Relaxed structures from a DFT study of As on N's site at the intrinsic stacking fault on (111) in GaN (F-43m)

They can include metastable forms and reference structures, such as a clean host or a free molecule. Learned potentials proposed many of the starting structures, and made any amorphous part.

A guest at one site (AsGa96N95), relaxed in r2SCAN:
192
Lattice="9.543 -5.5097 0 0 11.0193 0 0 0 20.7713" pbc="T T T"
N 4.787 -2.763 1.95
As 0 0.001 1.944
N 6.362 0.001 1.939
N 4.755 2.747 1.95
N 0 5.53 1.95
N 3.181 5.511 1.939
N 7.913 -2.672 1.952
N 3.271 -0.005 1.952
N 7.901 2.681 1.952
N 1.63 2.838 1.952
N 6.271 5.504 1.952
N 1.641 8.191 1.952
Ga 6.374 -3.679 2.602
Ga 4.827 -0.938 2.605
Ga 7.943 -0.858 2.605
Ga 3.168 1.831 2.602
Ga 6.316 1.801 2.605
Ga 4.716 4.572 2.605
Ga 1.6 4.651 2.605
Ga 3.227 7.311 2.605
Ga 0 7.362 2.602
Ga 1.832 -1.056 2.705
Ga 0 2.118 2.705
Ga 7.71 4.453 2.705
N 6.37 -3.676 4.552
N 1.642 -0.947 4.634
N 4.787 -0.929 4.56
N 7.955 -0.897 4.56
N 3.173 1.833 4.552
N 6.343 1.831 4.56
N 0 1.898 4.634
N 1.587 4.613 4.56
N 4.756 4.581 4.56
N 7.9 4.563 4.634
N 3.199 7.341 4.56
N 0 7.358 4.552
Ga 7.953 -4.59 5.21
Ga 6.379 -1.839 5.205
Ga 1.589 0.919 5.21
Ga 4.76 0.907 5.205
Ga 7.948 0.936 5.205
Ga 3.164 3.671 5.205
Ga 1.595 6.446 5.205
Ga 4.783 6.417 5.205
Ga 0 9.186 5.21
Ga 3.224 -1.86 5.256
Ga 6.318 3.65 5.256
Ga 0 3.725 5.256
N 7.952 -4.59 7.161
N 3.199 -1.845 7.188
N 6.369 -1.837 7.154
N 1.591 0.92 7.161
N 4.766 0.915 7.154
N 7.951 0.927 7.154
N 0 3.695 7.188
N 3.174 3.672 7.154
N 6.344 3.664 7.188
N 1.592 6.436 7.154
N 4.777 6.425 7.154
N 0 9.184 7.161
Ga 4.787 -2.762 7.815
Ga 7.955 -2.753 7.808
Ga 0 0.002 7.805
Ga 3.18 -0.001 7.808
Ga 6.362 0.002 7.799
Ga 4.756 2.747 7.815
Ga 1.588 2.756 7.808
Ga 7.951 2.759 7.808
Ga 0 5.53 7.815
Ga 3.181 5.511 7.799
Ga 6.363 5.509 7.808
Ga 1.592 8.268 7.808
N 0 0.001 9.749
N 6.362 0.001 9.745
N 3.181 5.511 9.745
N 4.777 -2.757 9.756
N 7.952 -2.753 9.751
N 3.181 0.001 9.751
N 1.591 2.756 9.751
N 4.766 2.753 9.756
N 7.952 2.756 9.751
N 0 5.518 9.756
N 6.362 5.511 9.751
N 1.591 8.266 9.751
Ga 7.953 -4.59 10.392
Ga 3.183 -1.836 10.389
Ga 6.364 -1.834 10.395
Ga 1.59 0.92 10.392
Ga 4.772 0.917 10.395
Ga 7.95 0.921 10.395
Ga 0 3.676 10.389
Ga 3.179 3.676 10.395
Ga 6.36 3.674 10.389
Ga 1.593 6.43 10.395
Ga 4.771 6.427 10.395
Ga 0 9.184 10.392
N 7.952 -4.59 12.335
N 3.179 -1.834 12.332
N 6.361 -1.833 12.338
N 1.591 0.92 12.335
N 4.774 0.92 12.338
N 7.951 0.917 12.338
N 0 3.672 12.332
N 3.182 3.676 12.338
N 6.364 3.675 12.332
N 1.591 6.427 12.338
N 4.769 6.429 12.338
N 0 9.183 12.335
Ga 4.767 -2.751 12.975
Ga 7.952 -2.753 12.974
Ga 0 0.001 12.973
Ga 3.182 0.001 12.974
Ga 6.362 0.001 12.985
Ga 1.591 2.757 12.974
Ga 4.775 2.758 12.975
Ga 7.952 2.755 12.974
Ga 0 5.506 12.975
Ga 3.181 5.511 12.985
Ga 6.361 5.511 12.974
Ga 1.591 8.265 12.974
N 7.949 -2.753 14.919
N 4.761 -2.748 14.919
N 0 0.001 14.918
N 3.183 0.004 14.919
N 6.362 0.001 14.932
N 1.594 2.757 14.919
N 4.782 2.762 14.919
N 7.954 2.753 14.919
N 0 5.499 14.919
N 3.181 5.511 14.932
N 6.36 5.514 14.919
N 1.589 8.263 14.919
Ga 6.35 -3.665 15.552
Ga 1.593 -0.918 15.555
Ga 4.769 -0.914 15.574
Ga 7.952 -0.921 15.574
Ga 0 1.841 15.555
Ga 3.192 1.845 15.552
Ga 6.365 1.839 15.574
Ga 1.591 4.589 15.574
Ga 4.774 4.595 15.574
Ga 7.95 4.591 15.555
Ga 0 7.334 15.552
Ga 3.177 7.349 15.574
N 6.336 -3.657 17.49
N 1.592 -0.918 17.5
N 4.766 -0.912 17.522
N 7.951 -0.924 17.522
N 0 1.84 17.5
N 6.368 1.84 17.522
N 3.206 1.853 17.49
N 1.592 4.586 17.522
N 4.777 4.597 17.522
N 7.951 4.592 17.5
N 0 7.318 17.49
N 3.174 7.35 17.522
Ga 7.923 -4.573 18.103
Ga 1.62 0.937 18.103
Ga 0 9.15 18.103
Ga 3.177 -1.833 18.169
Ga 6.355 -1.833 18.167
Ga 4.777 0.925 18.167
Ga 7.954 0.913 18.167
Ga 0 3.67 18.169
Ga 3.188 3.677 18.167
Ga 6.366 3.677 18.169
Ga 1.589 6.422 18.167
Ga 4.766 6.434 18.167
N 7.905 -4.563 20.035
N 1.637 0.947 20.035
N 0 9.13 20.035
N 3.178 -1.834 20.121
N 6.357 -1.834 20.116
N 4.775 0.923 20.116
N 7.954 0.915 20.116
N 0 3.672 20.121
N 3.186 3.676 20.116
N 6.364 3.676 20.121
N 1.589 6.424 20.116
N 4.768 6.433 20.115
Ga 0 0.001 20.461
Ga 4.771 -2.753 20.769
Ga 7.951 -2.75 20.766
Ga 3.185 0.001 20.766
Ga 6.362 0.001 20.761
Ga 1.592 2.76 20.766
Ga 4.772 2.756 20.769
Ga 7.95 2.753 20.766
Ga 0 5.511 20.769
Ga 3.181 5.511 20.761
Ga 6.358 5.511 20.766
Ga 1.592 8.263 20.766

A guest at one site (AsGa96N95), relaxed in r2SCAN:
192
Lattice="9.543 -5.5097 0 0 11.0193 0 0 0 20.7713" pbc="T T T"
Ga 7.965 -2.761 0.005
Ga 6.417 -0.02 0.008
Ga 9.534 0.059 0.008
Ga 4.759 2.749 0.005
Ga 7.907 2.718 0.008
Ga 6.307 5.489 0.008
Ga 3.19 5.569 0.008
Ga 4.818 8.228 0.008
Ga 1.591 8.28 0.004
Ga 3.423 -0.139 0.108
Ga 1.591 3.035 0.108
Ga 9.301 5.371 0.108
N 4.79 -2.761 1.962
N 7.961 -2.759 1.955
N 3.233 -0.029 2.037
N 6.378 -0.012 1.962
N 7.934 2.749 1.962
N 1.591 2.816 2.037
N 4.763 2.751 1.955
N 0.003 5.53 1.962
N 3.178 5.53 1.962
N 6.347 5.498 1.962
N 9.491 5.481 2.037
N 1.591 8.276 1.955
Ga 1.591 -0.916 2.613
Ga 7.97 -0.922 2.608
Ga 0.001 1.837 2.613
Ga 3.18 1.837 2.613
Ga 6.35 1.825 2.608
Ga 9.538 1.854 2.608
Ga 4.755 4.588 2.608
Ga 6.374 7.335 2.608
Ga 3.186 7.364 2.608
Ga 4.815 -0.942 2.659
Ga 1.591 4.643 2.659
Ga 7.909 4.567 2.659
N 6.368 -3.677 4.556
N 1.591 -0.917 4.564
N 4.79 -0.928 4.592
N 7.96 -0.92 4.556
N 0 1.838 4.564
N 3.181 1.838 4.564
N 6.356 1.833 4.556
N 9.542 1.845 4.556
N 1.591 4.613 4.592
N 4.764 4.59 4.556
N 7.935 4.582 4.592
N 3.183 7.355 4.556
Ga 7.955 -4.593 5.21
Ga 3.183 -1.833 5.21
Ga 6.378 -1.845 5.216
Ga 1.591 0.919 5.207
Ga 4.77 0.917 5.21
Ga 7.953 0.919 5.198
Ga 0.003 3.674 5.21
Ga 3.178 3.674 5.21
Ga 6.346 3.665 5.216
Ga 9.542 3.677 5.21
Ga 1.591 6.448 5.216
Ga 4.772 6.429 5.198
N 7.953 0.919 7.145
N 4.772 6.429 7.145
N 7.953 -4.59 7.155
N 3.181 -1.836 7.155
N 6.368 -1.839 7.159
N 1.591 0.919 7.154
N 4.772 0.919 7.155
N 0 3.674 7.155
N 3.181 3.674 7.155
N 6.356 3.671 7.159
N 1.591 6.436 7.159
N 0 9.184 7.155
Ga 4.773 -2.756 7.796
Ga 7.956 -2.756 7.803
Ga 0 0.001 7.798
Ga 3.182 0.001 7.798
Ga 6.364 0.001 7.796
Ga 1.591 2.756 7.798
Ga 4.769 2.754 7.803
Ga 7.952 2.754 7.796
Ga -0.001 5.512 7.796
Ga 3.182 5.512 7.796
Ga 6.36 5.51 7.796
Ga 1.591 8.269 7.803
N 7.952 -2.753 9.745
N -0.001 0 9.742
N 3.182 0 9.742
N 6.364 0.002 9.739
N 9.541 0.002 9.739
N 1.591 2.757 9.742
N 4.773 2.756 9.745
N 7.953 2.754 9.739
N 3.183 5.511 9.739
N 6.361 5.512 9.739
N 1.591 8.264 9.745
N 4.771 8.263 9.739
Ga 7.951 -4.591 10.382
Ga 3.183 -1.837 10.382
Ga 6.358 -1.833 10.381
Ga 1.591 0.919 10.381
Ga 4.774 0.919 10.382
Ga 7.953 0.919 10.388
Ga 0 3.676 10.382
Ga 3.182 3.676 10.382
Ga 6.366 3.676 10.381
Ga 9.542 3.673 10.382
Ga 1.591 6.425 10.381
Ga 4.772 6.429 10.388
N 7.95 -4.588 12.325
N 6.351 -1.83 12.324
N 9.54 -1.835 12.325
N 1.59 0.919 12.324
N 4.774 0.922 12.325
N 7.952 0.919 12.334
N 3.184 3.675 12.325
N 6.372 3.68 12.324
N 1.59 6.417 12.324
N 4.771 6.429 12.334
N 0.001 9.18 12.325
N 3.18 9.18 12.325
Ga 4.768 -2.753 12.976
Ga 7.941 -2.747 12.954
Ga 3.184 0 12.958
Ga 6.36 0.003 12.976
Ga 1.59 2.759 12.958
Ga 4.783 2.762 12.954
Ga 7.956 2.757 12.976
Ga -0.001 5.507 12.976
Ga 3.182 5.507 12.976
Ga 6.364 5.513 12.976
Ga 9.54 5.509 12.958
Ga 1.59 8.252 12.954
N 4.765 -2.752 14.925
N 7.927 -2.739 14.893
N 3.183 0 14.903
N 6.357 0.006 14.925
N 9.541 -0.006 14.925
N 1.59 2.758 14.903
N 4.797 2.77 14.893
N 7.959 2.758 14.925
N 3.183 5.504 14.925
N 6.367 5.515 14.925
N 9.541 5.51 14.903
N 1.59 8.236 14.893
Ga 9.514 -3.655 15.506
Ga 3.21 1.854 15.506
Ga 1.59 10.068 15.506
Ga 6.357 -3.667 15.57
Ga 4.767 -0.915 15.571
Ga 7.946 -0.915 15.57
Ga 6.367 1.842 15.57
Ga 1.59 4.588 15.572
Ga 4.778 4.594 15.57
Ga 7.956 4.595 15.571
Ga 0.002 7.34 15.57
Ga 3.179 7.34 15.57
N 9.496 -3.645 17.438
N 3.228 1.865 17.438
N 1.59 10.048 17.438
N 6.358 -3.668 17.518
N 4.769 -0.916 17.524
N 7.947 -0.916 17.518
N 6.366 1.841 17.518
N 1.59 4.59 17.524
N 4.776 4.594 17.518
N 7.955 4.594 17.524
N 0.001 7.342 17.518
N 3.18 7.342 17.518
Ga 1.591 0.919 17.864
Ga 3.183 -1.839 18.168
Ga 6.362 -1.835 18.172
Ga 9.542 -1.832 18.168
Ga 4.775 0.919 18.168
Ga 7.953 0.919 18.164
Ga 3.182 3.678 18.168
Ga 6.362 3.674 18.172
Ga 9.541 3.671 18.168
Ga 1.59 6.429 18.172
Ga 4.771 6.429 18.164
Ga 7.949 6.429 18.168
N 6.378 -1.845 20.124
N 9.504 -1.754 20.126
As 1.59 0.919 20.119
N 4.862 0.912 20.126
N 7.953 0.919 20.113
N 9.492 3.599 20.126
N 6.346 3.665 20.124
N 3.22 3.756 20.126
N 1.591 6.448 20.124
N 4.772 6.429 20.113
N 7.862 6.422 20.126
N 3.232 9.109 20.126
